Relaxed structures from a DFT study of these cases:
- a 2-atom Co cluster on monolayer 1T-HfS2
- a single Co adatom on monolayer 1T-HfS2
- a 3-atom Co cluster on monolayer 1T-HfS2
- a 4-atom Co cluster on monolayer 1T-HfS2
- a 5-atom Co cluster on monolayer 1T-HfS2
- a 6-atom Co cluster on monolayer 1T-HfS2

They can include metastable forms and reference structures, such as a clean host or a free molecule. Learned potentials proposed many of the starting structures, and made any amorphous part.

A slab (Co3Hf16S32, net moment 5 μB), relaxed in r2SCAN+rVV10:
51
Lattice="14.534 0 0 7.267 12.5868 0 0 0 21.4" pbc="T T F"
S 5.421 5.221 1.913
S 9.107 5.255 1.949
S 3.631 2.1 2.028
S 7.237 2.099 2.001
S 10.916 2.098 1.982
S 14.548 2.107 2.027
S 12.733 5.234 2.008
S 16.338 5.237 2.011
S 7.289 8.403 1.951
S 10.894 8.39 2.033
S 14.521 8.387 2.02
S 18.148 8.377 1.98
S 12.706 11.537 2.028
S 16.34 11.537 1.999
S 19.993 11.545 1.988
S 9.088 11.559 2.011
Hf 7.226 6.268 3.319
Hf 7.26 0.01 3.442
Hf 9.087 3.14 3.359
Hf 3.655 6.264 3.434
Hf 10.929 6.265 3.409
Hf 16.356 9.429 3.429
Hf 19.974 9.426 3.369
Hf 9.067 9.48 3.415
Hf 18.16 12.576 3.424
Hf 3.641 0.022 3.475
Hf 14.534 0.007 3.459
Hf 12.731 3.14 3.458
Hf 1.837 3.165 3.468
Hf 5.432 3.19 3.466
Hf 14.557 6.294 3.461
Hf 12.718 9.444 3.476
S 1.807 1.037 4.903
S 12.703 1.042 4.883
S 5.46 1.07 4.904
S 9.092 1.063 4.851
S 7.329 4.185 4.891
S 10.875 4.192 4.86
S 14.522 4.199 4.901
S 9.09 7.346 4.895
S 12.71 7.328 4.885
S 16.374 7.339 4.891
S 5.475 7.394 4.873
S 7.255 10.471 4.863
S 10.886 10.489 4.89
S 14.546 10.493 4.885
S 18.18 10.481 4.852
S 3.579 4.161 4.96
Co 5.395 5.237 5.442
Co 7.425 6.34 6.032
Co 5.883 5.42 7.645

A slab (Co3Hf16S32, net moment 3 μB), relaxed in r2SCAN+rVV10:
51
Lattice="14.534 0 0 7.267 12.5868 0 0 0 21.4" pbc="T T F"
S 18.005 8.309 1.682
S 19.974 11.72 1.681
S 16.324 11.553 1.872
S 3.626 2.103 1.955
S 7.277 2.129 1.955
S 14.503 2.113 2.024
S 10.928 2.166 1.976
S 5.497 5.282 2.011
S 16.322 5.264 2.024
S 14.488 8.333 1.975
S 9.076 11.478 2.011
S 12.696 11.514 1.955
S 9.101 5.274 2.096
S 12.693 5.258 2.12
S 10.883 8.361 2.096
S 7.22 8.419 2.298
Hf 19.695 9.608 2.947
Hf 10.911 0.013 3.29
Hf 16.343 9.424 3.289
Hf 14.545 12.581 3.332
Hf 3.642 0.027 3.403
Hf 5.431 3.126 3.403
Hf 9.098 3.116 3.438
Hf 16.342 3.151 3.426
Hf 3.659 6.338 3.398
Hf 12.751 9.443 3.437
Hf 7.242 12.541 3.398
Hf 12.73 3.121 3.502
Hf 14.561 6.294 3.501
Hf 7.263 6.167 3.56
Hf 10.903 6.292 3.585
Hf 9.192 9.507 3.561
S 5.469 1.038 4.82
S 9.094 0.998 4.8
S 1.82 1.052 4.826
S 3.632 4.192 4.826
Co 6.889 8.613 4.755
S 14.582 10.506 4.8
S 18.056 10.552 4.794
S 12.681 0.983 4.895
S 7.263 4.073 4.919
S 10.884 4.153 4.945
S 14.556 4.183 4.919
S 12.745 7.378 4.944
S 16.388 7.406 4.894
S 11.006 10.554 4.919
S 9.034 7.371 5.014
Co 18.491 8.446 5.001
Co 20.099 11.226 4.998
S 5.465 6.939 5.231
S 7.627 10.681 5.233

A slab (Co3Hf16S32, net moment 1 μB), relaxed in PBEsol:
51
Lattice="14.3895 0 0 7.1948 12.4617 0 0 0 21.1873" pbc="T T F"
S 7.273 8.279 1.784
S 19.8 11.505 1.783
S 7.187 2.073 1.943
S 10.811 2.102 1.912
S 9.024 5.196 1.912
S 12.612 5.205 1.943
S 3.589 2.067 1.977
S 14.406 2.071 1.961
S 5.375 5.213 1.978
S 16.207 5.197 1.994
S 10.796 8.325 1.961
S 14.402 8.322 1.994
S 17.935 8.278 1.958
S 8.979 11.415 1.988
S 12.579 11.421 1.977
S 16.196 11.395 1.978
Hf 5.454 9.379 3.059
Hf 10.823 0.031 3.333
Hf 7.237 6.242 3.333
Hf 7.199 0.007 3.401
Hf 14.366 0.001 3.398
Hf 1.797 3.104 3.427
Hf 5.405 3.115 3.401
Hf 9.005 3.122 3.365
Hf 12.596 3.119 3.389
Hf 10.798 6.233 3.389
Hf 14.37 6.22 3.435
Hf 8.982 9.325 3.398
Hf 12.58 9.351 3.427
Hf 10.775 12.452 3.425
Hf 17.969 6.213 3.451
Hf 16.164 9.34 3.451
S 9.021 1.05 4.813
S 7.218 4.172 4.813
S 10.788 4.152 4.827
S 1.77 1.019 4.872
S 5.402 1.042 4.852
S 12.586 1.142 4.872
S 3.605 4.126 4.873
S 14.391 4.159 4.867
S 9.08 7.213 4.872
S 12.595 7.268 4.867
S 16.186 7.268 4.888
S 10.761 10.369 4.872
S 14.369 10.406 4.873
S 5.41 7.14 5.022
S 7.072 10.314 5.005
S 17.882 10.462 5.022
Co 7.264 8.227 5.162
Co 19.751 11.524 5.162
Co 19.504 9.183 5.413

A slab (Co3Hf16S32, net moment 1 μB), relaxed in rev-vdW-DF2:
51
Lattice="14.5171 0 0 7.2586 12.5722 0 0 0 21.3752" pbc="T T F"
S 7.339 8.341 1.796
S 19.966 11.615 1.796
S 10.904 2.118 1.944
S 9.101 5.241 1.944
S 3.623 2.089 1.998
S 7.25 2.091 1.974
S 14.532 2.097 1.978
S 5.422 5.263 2.015
S 12.724 5.251 1.969
S 16.36 5.25 2.025
S 10.897 8.394 1.978
S 14.542 8.4 2.024
S 18.094 8.351 1.988
S 9.058 11.516 2.002
S 12.694 11.523 1.998
S 16.342 11.493 2.015
Hf 5.511 9.468 3.045
Hf 7.262 0.006 3.434
Hf 10.915 0.03 3.376
Hf 14.492 0.007 3.418
Hf 1.814 3.136 3.446
Hf 5.451 3.143 3.435
Hf 9.085 3.15 3.402
Hf 12.708 3.144 3.415
Hf 7.298 6.295 3.376
Hf 10.892 6.29 3.415
Hf 9.067 9.403 3.417
Hf 12.697 9.432 3.446
Hf 10.866 12.56 3.444
Hf 14.496 6.274 3.463
Hf 18.131 6.274 3.505
Hf 16.314 9.422 3.504
S 1.783 1.027 4.895
S 5.444 1.048 4.883
S 9.097 1.06 4.853
S 12.703 1.153 4.913
S 3.632 4.157 4.912
S 7.281 4.205 4.854
S 10.886 4.19 4.858
S 14.52 4.195 4.897
S 9.165 7.282 4.913
S 12.708 7.334 4.896
S 16.322 7.328 4.935
S 10.855 10.46 4.895
S 14.489 10.496 4.911
S 7.153 10.416 5.007
S 5.461 7.169 5.092
S 18.012 10.574 5.091
Co 7.317 8.309 5.183
Co 19.928 11.612 5.183
Co 19.634 9.241 5.389

A slab (Co3Hf16S32, net moment 5 μB), relaxed in PBEsol:
51
Lattice="14.3895 0 0 7.1948 12.4617 0 0 0 21.1873" pbc="T T F"
S 5.352 5.165 1.853
S 9.011 5.19 1.903
S 12.621 5.172 1.945
S 7.202 8.333 1.918
S 3.592 2.08 1.975
S 7.175 2.08 1.973
S 10.796 2.074 1.952
S 14.399 2.077 1.975
S 16.181 5.187 1.963
S 10.791 8.316 1.961
S 14.388 8.308 1.97
S 17.975 8.304 1.957
S 12.584 11.432 1.981
S 16.179 11.422 1.968
S 19.785 11.406 1.968
S 8.997 11.454 1.962
Hf 7.135 6.204 3.244
Hf 10.83 6.205 3.332
Hf 3.603 0.019 3.44
Hf 7.192 0.01 3.42
Hf 14.382 0.002 3.423
Hf 1.814 3.129 3.432
Hf 5.374 3.148 3.404
Hf 9.004 3.111 3.357
Hf 12.606 3.104 3.419
Hf 3.615 6.214 3.401
Hf 14.415 6.232 3.414
Hf 5.385 9.317 3.405
Hf 16.195 9.336 3.406
Hf 8.984 9.385 3.359
Hf 12.597 9.352 3.424
Hf 17.983 12.445 3.404
S 8.999 1.051 4.842
S 10.772 4.169 4.826
S 12.578 7.255 4.835
S 7.201 10.365 4.844
S 1.788 1.028 4.872
S 12.582 1.035 4.864
S 5.401 1.07 4.875
S 3.53 4.117 4.916
S 7.254 4.167 4.919
S 14.371 4.16 4.868
S 5.423 7.298 4.889
S 9.036 7.287 4.85
S 16.206 7.26 4.868
S 10.781 10.381 4.851
S 14.392 10.385 4.861
S 17.984 10.384 4.856
Co 5.338 5.181 5.337
Co 7.424 6.219 5.855
Co 5.916 5.709 7.404

A slab (Co3Hf16S32, net moment 5 μB), relaxed in rev-vdW-DF2:
51
Lattice="14.5171 0 0 7.2586 12.5722 0 0 0 21.3752" pbc="T T F"
S 7.237 2.083 1.942
S 10.926 2.099 1.945
S 5.441 5.237 1.894
S 18.123 8.382 1.937
S 3.608 2.095 2.004
S 14.547 2.112 2.029
S 12.717 5.229 2.002
S 16.314 5.223 1.998
S 9.077 5.268 1.974
S 7.279 8.383 1.974
S 10.864 8.378 2.036
S 14.489 8.373 1.996
S 9.072 11.533 2.013
S 12.678 11.514 2.004
S 16.322 11.522 1.953
S 19.983 11.53 1.965
Hf 9.099 3.116 3.313
Hf 7.253 0.003 3.415
Hf 5.436 3.183 3.389
Hf 3.657 6.272 3.409
Hf 7.207 6.277 3.399
Hf 10.92 6.256 3.413
Hf 16.335 9.42 3.397
Hf 19.947 9.409 3.38
Hf 9.048 9.471 3.44
Hf 18.143 12.55 3.396
Hf 3.64 0.019 3.479
Hf 14.514 0.012 3.464
Hf 12.734 3.135 3.467
Hf 1.857 3.172 3.5
Hf 14.545 6.292 3.458
Hf 12.701 9.431 3.478
S 9.083 1.055 4.832
S 18.137 10.482 4.849
S 1.815 1.044 4.921
S 12.679 1.036 4.892
S 5.463 1.076 4.881
S 7.296 4.062 4.901
S 10.853 4.169 4.869
S 14.509 4.203 4.923
S 12.698 7.321 4.901
S 16.358 7.341 4.886
S 5.387 7.418 4.873
S 7.233 10.472 4.889
S 10.875 10.48 4.913
S 14.533 10.485 4.878
S 3.635 4.194 4.964
S 9.091 7.342 4.954
Co 5.511 5.323 5.406
Co 7.835 5.876 6.077
Co 6.198 5.994 7.468

A slab (Co4Hf16S32, net moment 4 μB), relaxed in r2SCAN+rVV10:
52
Lattice="14.534 0 0 7.267 12.5868 0 0 0 21.4" pbc="T T F"
S 10.899 2.163 1.873
S 7.302 8.347 1.944
S 9.133 11.531 1.947
S 16.287 11.51 1.912
S 3.635 2.108 1.99
S 7.28 2.084 2.01
S 14.524 2.127 2.007
S 5.445 5.241 1.993
S 9.094 5.242 1.968
S 12.718 5.241 1.986
S 16.352 5.247 1.993
S 10.902 8.383 1.967
S 14.541 8.394 1.99
S 18.134 8.392 2.014
S 12.729 11.534 1.973
S 19.952 11.559 2.18
Hf 10.719 0.118 3.31
Hf 0.168 0.046 3.358
Hf 3.69 -0.001 3.415
Hf 5.461 3.142 3.411
Hf 9.102 3.161 3.409
Hf 16.357 3.171 3.44
Hf 7.3 6.243 3.422
Hf 10.908 6.284 3.414
Hf 14.515 6.301 3.426
Hf 18.152 6.277 3.442
Hf 5.505 9.273 3.35
Hf 9.099 9.431 3.423
Hf 12.709 9.429 3.396
Hf 14.525 12.573 3.435
Hf 12.684 3.161 3.452
Hf 16.318 9.455 3.466
Co 19.95 11.556 4.56
S 10.9 10.49 4.849
S 1.861 1.059 4.876
S 5.436 1.056 4.878
S 3.642 4.193 4.876
S 7.267 4.193 4.872
S 14.534 4.211 4.87
S 10.888 4.295 4.917
S 5.466 7.307 4.876
S 9.082 7.342 4.854
S 12.711 7.348 4.859
S 16.337 7.331 4.876
S 14.425 10.438 4.927
S 7.327 10.453 4.853
S 8.973 1.106 5.079
S 12.834 1.151 5.1
S 18.136 10.357 5.105
Co 10.842 2.148 5.193
Co 16.262 11.543 5.242
Co 18.297 12.518 5.867

A slab (Co4Hf16S32, net moment 4 μB), relaxed in r2SCAN+rVV10:
52
Lattice="14.534 0 0 7.267 12.5868 0 0 0 21.4" pbc="T T F"
S 16.165 11.431 1.735
S 14.503 8.373 1.949
S 12.686 11.52 1.95
S 3.636 2.102 1.987
S 7.25 2.089 1.976
S 14.57 2.119 2.028
S 5.445 5.241 1.978
S 16.356 5.244 1.987
S 9.074 5.263 1.966
S 12.739 5.265 1.985
S 7.278 8.373 1.967
S 10.882 8.38 1.976
S 18.151 8.381 1.975
S 9.112 11.546 1.985
S 10.921 2.115 2.177
S 20.01 11.547 2.177
Hf 17.903 12.434 3.186
Hf 5.444 3.139 3.407
Hf 8.963 3.224 3.398
Hf 7.266 6.293 3.413
Hf 10.905 6.296 3.432
Hf 18.158 6.292 3.407
Hf 14.546 6.35 3.427
Hf 5.456 9.297 3.399
Hf 9.088 9.442 3.432
Hf 12.711 9.436 3.398
Hf 16.299 9.451 3.394
Hf 14.518 12.536 3.394
Hf 10.956 12.569 3.427
Hf 0.177 0.069 3.462
Hf 1.878 3.182 3.451
Hf 12.865 3.266 3.462
Co 10.932 2.06 4.595
Co 19.968 11.585 4.595
S 5.461 1.044 4.856
S 1.911 1.085 4.915
S 3.663 4.213 4.88
S 7.222 4.223 4.888
S 10.895 4.271 4.9
S 14.613 4.259 4.915
S 5.451 7.289 4.888
S 9.077 7.339 4.858
S 12.714 7.345 4.862
S 16.352 7.354 4.856
S 7.33 10.447 4.9
S 14.432 10.43 4.881
S 10.901 10.485 4.862
S 8.947 1.095 5.014
S 18.14 10.347 5.014
Co 16.276 11.494 5.126
S 12.933 1.173 5.201
Co 10.976 0.043 5.699

A slab (Co4Hf16S32, net moment 6 μB), relaxed in r2SCAN+rVV10:
52
Lattice="14.534 0 0 7.267 12.5868 0 0 0 21.4" pbc="T T F"
S 9.114 11.555 1.827
S 7.294 8.36 1.934
S 19.97 11.577 1.934
S 3.635 2.111 2
S 7.286 2.109 2.032
S 14.522 2.134 1.997
S 5.443 5.233 1.997
S 16.329 5.234 2.034
S 10.926 8.362 1.997
S 14.514 8.378 2.034
S 18.113 8.36 1.95
S 12.73 11.533 2
S 16.337 11.537 1.997
S 10.923 2.113 2.065
S 9.108 5.256 2.065
S 12.728 5.251 2.057
Hf 19.96 9.426 3.255
Hf 9.103 9.52 3.328
Hf 7.346 12.564 3.329
Hf 7.227 6.289 3.41
Hf 18.155 6.274 3.439
Hf 16.328 9.438 3.44
Hf 10.866 12.567 3.413
Hf 18.143 12.554 3.41
Hf 7.241 0.001 3.451
Hf 1.825 3.11 3.456
Hf 5.438 3.124 3.45
Hf 9.087 3.149 3.505
Hf 12.746 3.166 3.482
Hf 10.931 6.309 3.482
Hf 14.544 6.299 3.498
Hf 12.69 9.466 3.456
S 5.451 7.382 4.823
S 7.158 10.426 4.802
S 18.202 10.47 4.823
S 5.431 1.038 4.888
S 9.092 1.026 4.891
S 12.723 1.022 4.929
S 1.821 1.099 4.912
S 3.646 4.206 4.889
S 7.251 4.215 4.891
S 10.914 4.203 4.923
S 14.544 4.191 4.925
S 9.063 7.361 4.929
S 12.718 7.353 4.925
S 16.374 7.356 4.901
S 10.946 10.468 4.912
S 14.549 10.495 4.889
Co 9.139 11.571 5.306
Co 8.859 9.334 6.018
Co 21.596 12.444 6.019
Co 8.574 11.244 7.546

A slab (Co4Hf16S32, net moment 4 μB), relaxed in PBEsol:
52
Lattice="14.3895 0 0 7.1948 12.4617 0 0 0 21.1873" pbc="T T F"
S 15.97 11.297 1.696
S 7.165 2.064 1.936
S 5.39 5.189 1.947
S 8.977 5.218 1.922
S 12.62 5.228 1.937
S 7.208 8.281 1.921
S 10.77 8.295 1.927
S 14.35 8.285 1.907
S 17.961 8.289 1.936
S 9.039 11.431 1.936
S 12.551 11.401 1.907
S 3.605 2.081 1.952
S 14.441 2.107 1.971
S 16.195 5.197 1.952
S 10.819 2.103 2.139
S 19.821 11.434 2.139
Hf 17.708 12.301 3.115
Hf 0.198 0.08 3.416
Hf 5.391 3.113 3.386
Hf 1.869 3.156 3.42
Hf 8.87 3.196 3.356
Hf 12.758 3.247 3.416
Hf 7.195 6.231 3.391
Hf 10.795 6.232 3.4
Hf 17.982 6.228 3.386
Hf 14.401 6.284 3.402
Hf 5.404 9.199 3.355
Hf 8.996 9.348 3.4
Hf 12.57 9.334 3.367
Hf 16.124 9.335 3.357
Hf 10.844 12.445 3.401
Hf 14.348 12.412 3.358
Co 10.843 2.032 4.511
Co 19.772 11.49 4.511
S 5.411 1.032 4.842
S 8.989 7.267 4.838
S 12.581 7.268 4.844
S 16.19 7.285 4.841
S 10.786 10.377 4.844
S 1.897 1.079 4.898
S 3.63 4.173 4.869
S 7.156 4.176 4.873
S 10.791 4.215 4.854
S 14.474 4.219 4.898
S 5.396 7.225 4.873
S 14.277 10.32 4.851
S 7.247 10.353 4.854
S 8.895 1.055 4.965
S 17.952 10.291 4.964
Co 16.09 11.367 5.123
S 12.818 1.17 5.179
Co 10.901 0.062 5.65

A slab (Co4Hf16S32, net moment 4 μB), relaxed in rev-vdW-DF2:
52
Lattice="14.5171 0 0 7.2586 12.5722 0 0 0 21.3752" pbc="T T F"
S 16.129 11.408 1.72
S 9.062 5.26 1.949
S 7.272 8.361 1.949
S 14.482 8.361 1.932
S 12.668 11.505 1.932
S 3.634 2.099 1.972
S 7.238 2.084 1.96
S 14.559 2.12 2.002
S 5.44 5.236 1.965
S 16.338 5.241 1.972
S 12.726 5.265 1.965
S 10.865 8.368 1.957
S 18.126 8.37 1.96
S 9.108 11.531 1.965
S 10.909 2.117 2.155
S 19.991 11.532 2.155
Hf 17.876 12.416 3.16
Hf 5.44 3.139 3.406
Hf 1.88 3.181 3.446
Hf 8.956 3.221 3.391
Hf 7.259 6.287 3.415
Hf 10.892 6.285 3.433
Hf 14.526 6.34 3.425
Hf 18.141 6.285 3.406
Hf 5.453 9.289 3.391
Hf 9.075 9.433 3.433
Hf 12.685 9.419 3.391
Hf 16.273 9.428 3.39
Hf 14.487 12.522 3.391
Hf 10.939 12.553 3.425
Hf 0.184 0.075 3.453
Hf 12.859 3.265 3.453
Co 10.936 2.037 4.568
Co 19.935 11.595 4.568
S 5.454 1.043 4.868
S 1.912 1.086 4.926
S 3.66 4.209 4.893
S 7.216 4.215 4.9
S 10.886 4.257 4.903
S 14.599 4.255 4.926
S 5.444 7.285 4.9
S 9.067 7.33 4.871
S 12.697 7.335 4.875
S 16.332 7.346 4.868
S 7.315 10.442 4.903
S 14.409 10.415 4.887
S 10.886 10.471 4.874
S 8.933 1.097 5.021
S 18.119 10.33 5.021
Co 16.259 11.483 5.139
S 12.954 1.193 5.233
Co 10.994 0.061 5.707

A slab (Co4Hf16S32, net moment 5.9 μB), relaxed in PBEsol:
52
Lattice="14.3895 0 0 7.1948 12.4617 0 0 0 21.1873" pbc="T T F"
S 9.062 11.463 1.743
S 14.391 2.129 1.912
S 7.187 8.282 1.928
S 10.838 8.283 1.912
S 19.759 11.43 1.927
S 3.586 2.097 1.981
S 7.191 2.075 1.994
S 10.792 2.078 1.987
S 5.38 5.178 1.975
S 8.994 5.192 1.987
S 12.609 5.203 1.97
S 16.187 5.202 1.976
S 14.397 8.303 1.975
S 17.965 8.295 1.956
S 12.603 11.404 1.981
S 16.168 11.416 1.974
Hf 9.024 9.43 3.203
Hf 7.282 12.447 3.203
Hf 19.781 9.344 3.346
Hf 3.605 0.004 3.356
Hf 5.385 3.108 3.44
Hf 8.986 3.111 3.446
Hf 12.597 3.125 3.398
Hf 16.178 3.134 3.421
Hf 7.17 6.223 3.391
Hf 10.803 6.232 3.398
Hf 14.393 6.233 3.432
Hf 17.983 6.234 3.433
Hf 12.602 9.328 3.421
Hf 16.19 9.341 3.433
Hf 17.968 12.445 3.391
Hf 14.378 12.456 3.44
S 5.412 7.285 4.843
S 18.009 10.391 4.843
S 5.362 1.019 4.873
S 8.997 1.028 4.872
S 12.586 1.048 4.873
S 1.712 1.134 4.918
S 3.597 4.164 4.88
S 7.187 4.162 4.872
S 10.8 4.158 4.854
S 14.374 4.151 4.871
S 8.999 7.261 4.873
S 12.581 7.258 4.871
S 16.192 7.272 4.886
S 7.132 10.349 4.885
S 10.831 10.262 4.918
S 14.398 10.379 4.88
Co 9.189 11.536 5.208
Co 8.845 9.273 5.731
Co 21.447 12.37 5.731
Co 7.99 10.844 7.141

A slab (Co4Hf16S32, net moment 6 μB), relaxed in rev-vdW-DF2:
52
Lattice="14.5171 0 0 7.2586 12.5722 0 0 0 21.3752" pbc="T T F"
S 9.127 11.556 1.814
S 7.278 8.353 1.941
S 18.094 8.351 1.936
S 19.946 11.555 1.942
S 3.637 2.112 1.989
S 7.275 2.105 2.021
S 10.901 2.106 2.041
S 14.508 2.129 1.968
S 5.439 5.226 1.985
S 9.089 5.244 2.041
S 12.706 5.24 2.027
S 16.317 5.233 1.995
S 10.912 8.357 1.968
S 14.505 8.372 1.995
S 12.72 11.522 1.99
S 16.318 11.527 1.985
Hf 19.927 9.409 3.284
Hf 9.096 9.514 3.299
Hf 7.344 12.55 3.299
Hf 1.818 3.134 3.437
Hf 7.225 6.278 3.418
Hf 18.135 6.273 3.438
Hf 12.697 9.437 3.437
Hf 16.314 9.426 3.438
Hf 18.123 12.547 3.418
Hf 10.883 12.57 3.415
Hf 7.242 0.001 3.453
Hf 5.437 3.129 3.453
Hf 9.078 3.146 3.501
Hf 12.723 3.153 3.47
Hf 10.906 6.299 3.47
Hf 14.52 6.288 3.47
S 5.437 7.361 4.843
S 18.166 10.457 4.843
S 5.428 1.038 4.907
S 9.081 1.028 4.907
S 12.706 1.034 4.934
S 1.793 1.127 4.928
S 3.634 4.202 4.898
S 7.245 4.207 4.907
S 10.9 4.198 4.925
S 14.525 4.192 4.917
S 9.063 7.344 4.934
S 12.707 7.34 4.917
S 16.343 7.34 4.902
S 7.13 10.402 4.862
S 10.945 10.418 4.928
S 14.529 10.476 4.898
Co 9.214 11.606 5.315
Co 8.774 9.347 5.905
Co 21.553 12.353 5.906
Co 8.121 10.974 7.36

A slab (Co5Hf16S32, net moment 3 μB), relaxed in r2SCAN+rVV10:
53
Lattice="14.534 0 0 7.267 12.5868 0 0 0 21.4" pbc="T T F"
S 12.717 11.497 1.842
S 16.374 11.499 1.843
S 9.072 11.504 1.851
S 3.635 2.109 2.033
S 7.262 2.106 2.037
S 10.876 2.099 2.008
S 14.553 2.101 2.004
S 9.083 5.245 2.027
S 12.719 5.245 2.009
S 16.357 5.247 2.025
S 5.455 5.273 2.008
S 7.266 8.385 2.003
S 10.903 8.396 2.008
S 14.53 8.393 2.004
S 18.175 8.387 2.004
S 19.991 11.508 1.966
Hf 10.883 12.507 3.261
Hf 14.554 12.492 3.251
Hf 12.712 3.119 3.441
Hf 5.444 3.215 3.406
Hf 10.913 6.297 3.445
Hf 14.524 6.295 3.447
Hf 5.459 9.443 3.422
Hf 9.081 9.444 3.416
Hf 12.719 9.445 3.412
Hf 16.354 9.443 3.41
Hf 7.281 12.548 3.379
Hf 18.154 12.535 3.372
Hf 9.091 3.161 3.451
Hf 16.33 3.16 3.453
Hf 7.275 6.313 3.479
Hf 18.159 6.312 3.475
S 12.71 1.008 4.831
S 3.632 4.197 4.887
S 7.267 4.196 4.89
S 10.918 4.203 4.885
S 14.51 4.2 4.885
S 5.451 7.338 4.899
S 9.093 7.362 4.892
S 12.719 7.361 4.886
S 16.345 7.365 4.89
S 7.216 10.466 4.903
S 18.221 10.466 4.899
S 1.729 1.123 5
S 9.179 1.115 5.008
S 10.893 10.467 5.001
S 14.544 10.469 4.978
S 5.433 1.195 5.053
Co 9.072 11.52 5.175
Co 12.71 11.513 5.177
Co 16.368 11.507 5.204
Co 3.623 0.331 5.845
Co 7.265 0.345 5.816

A slab (Co5Hf16S32, net moment 5 μB), relaxed in r2SCAN+rVV10:
53
Lattice="14.534 0 0 7.267 12.5868 0 0 0 21.4" pbc="T T F"
S 20.037 11.573 1.823
S 10.913 2.129 1.933
S 9.113 5.234 1.946
S 18.106 8.353 1.878
S 3.625 2.095 2
S 7.259 2.088 1.997
S 14.525 2.092 2.006
S 5.413 5.243 2.01
S 16.348 5.242 2.002
S 12.722 5.251 1.984
S 10.964 8.389 1.969
S 14.54 8.379 1.99
S 12.704 11.532 2.001
S 16.324 11.506 1.979
S 9.08 11.561 2.015
S 7.248 8.412 2.186
Hf 18.208 12.571 3.213
Hf 19.799 9.537 3.305
Hf 5.424 3.138 3.444
Hf 9.108 3.139 3.378
Hf 12.731 3.171 3.412
Hf 16.332 3.156 3.439
Hf 7.297 6.135 3.371
Hf 10.917 6.296 3.44
Hf 14.546 6.297 3.428
Hf 12.785 9.431 3.448
Hf 16.378 9.402 3.429
Hf 9.257 9.486 3.381
Hf 14.515 12.566 3.398
Hf 3.634 0.024 3.458
Hf 14.515 0.003 3.453
Hf 18.134 6.318 3.464
Co 7.243 8.401 4.568
S 10.886 4.183 4.85
S 5.454 1.048 4.878
S 1.811 1.062 4.883
S 9.017 1.112 4.882
S 12.657 1.146 4.937
S 3.618 4.187 4.882
S 7.277 4.155 4.872
S 14.52 4.189 4.877
S 9.148 7.302 4.873
S 12.716 7.342 4.879
S 16.249 7.294 4.937
S 10.952 10.5 4.899
S 14.556 10.507 4.88
S 5.424 7.206 5.1
S 18.094 10.529 5.067
S 7.409 10.571 5.103
Co 18.09 8.371 5.242
Co 20.019 11.566 5.152
Co 10.735 0.049 5.71
Co 5.58 9.37 5.874

A slab (Co5Hf16S32, net moment 7 μB), relaxed in r2SCAN+rVV10:
53
Lattice="14.534 0 0 7.267 12.5868 0 0 0 21.4" pbc="T T F"
S 12.689 11.503 1.85
S 7.301 2.09 1.938
S 5.442 5.314 1.942
S 9.041 11.537 1.9
S 3.584 2.075 1.964
S 9.088 5.246 1.997
S 12.721 5.217 2.029
S 16.349 5.255 2.008
S 7.247 8.409 2.007
S 10.899 8.366 1.97
S 14.545 8.396 2.01
S 18.181 8.424 2.044
S 16.391 11.532 2.004
S 10.903 2.069 2.073
S 14.538 2.079 2.063
S 20 11.529 2.065
Hf 5.439 3.193 3.24
Hf 14.458 12.522 3.29
Hf 9.07 3.176 3.427
Hf 16.361 3.179 3.413
Hf 7.282 6.317 3.435
Hf 10.911 6.305 3.441
Hf 14.517 6.311 3.448
Hf 9.112 9.459 3.39
Hf 12.684 9.472 3.397
Hf 10.888 12.505 3.378
Hf 12.727 3.135 3.509
Hf 18.161 6.32 3.456
Hf 5.474 9.444 3.494
Hf 16.333 9.451 3.454
Hf 7.325 12.547 3.47
Hf 18.196 12.559 3.494
S 5.465 1.173 4.803
S 3.679 4.178 4.827
S 7.226 4.181 4.817
S 12.74 1.029 4.924
S 9.053 1.05 4.925
S 10.877 4.202 4.891
S 14.55 4.213 4.896
S 5.458 7.319 4.9
S 9.081 7.346 4.865
S 16.351 7.336 4.893
S 12.715 7.359 4.877
S 10.883 10.365 4.926
S 14.573 10.485 4.926
S 18.159 10.483 4.927
S 1.826 1.141 5.024
S 7.266 10.46 4.962
Co 9.147 11.543 5.3
Co 12.633 11.462 5.352
Co 7.245 0.174 5.979
Co 3.708 0.416 6.108
Co 12.677 12.168 7.573

A slab (Co5Hf16S32, net moment 5 μB), relaxed in r2SCAN+rVV10:
53
Lattice="14.534 0 0 7.267 12.5868 0 0 0 21.4" pbc="T T F"
S 5.246 5.118 1.747
S 18.075 8.364 1.865
S 7.291 8.471 1.912
S 9.075 11.665 1.861
S 3.573 2.087 1.966
S 7.288 2.119 1.974
S 10.926 2.117 2.023
S 14.494 2.116 2.036
S 16.25 5.21 1.98
S 9.248 5.279 2.022
S 10.955 8.276 1.978
S 14.513 8.357 1.986
S 12.712 11.527 1.985
S 16.356 11.554 1.976
S 19.99 11.616 1.962
S 12.613 5.293 2.179
Hf 7.146 6.148 2.931
Hf 19.819 9.474 3.187
Hf 9.273 9.583 3.241
Hf 5.397 3.112 3.347
Hf 18.103 6.252 3.328
Hf 0.02 0.016 3.445
Hf 3.627 0.002 3.406
Hf 7.256 0.002 3.38
Hf 16.319 3.14 3.438
Hf 9.113 3.159 3.428
Hf 12.726 9.417 3.436
Hf 16.291 9.439 3.398
Hf 10.887 0.027 3.453
Hf 12.713 3.182 3.524
Hf 14.49 6.298 3.486
Hf 10.846 6.394 3.769
Co 7.339 8.367 4.207
S 5.446 7.246 4.7
S 5.454 1.081 4.833
S 3.647 4.214 4.819
S 7.218 4.273 4.756
S 16.403 7.352 4.834
S 18.179 10.45 4.806
S 12.718 1.016 4.903
S 1.819 1.114 4.944
S 9.062 1.053 4.861
S 14.551 4.19 4.933
S 14.553 10.513 4.859
S 10.862 4.126 4.976
S 12.88 7.369 5.026
S 7.196 10.48 4.986
S 10.982 10.559 4.976
Co 9.104 11.53 5.235
Co 11.065 8.495 5.348
Co 7.681 6.423 5.402
Co 8.784 9.031 5.777
S 9.621 7.061 6.122
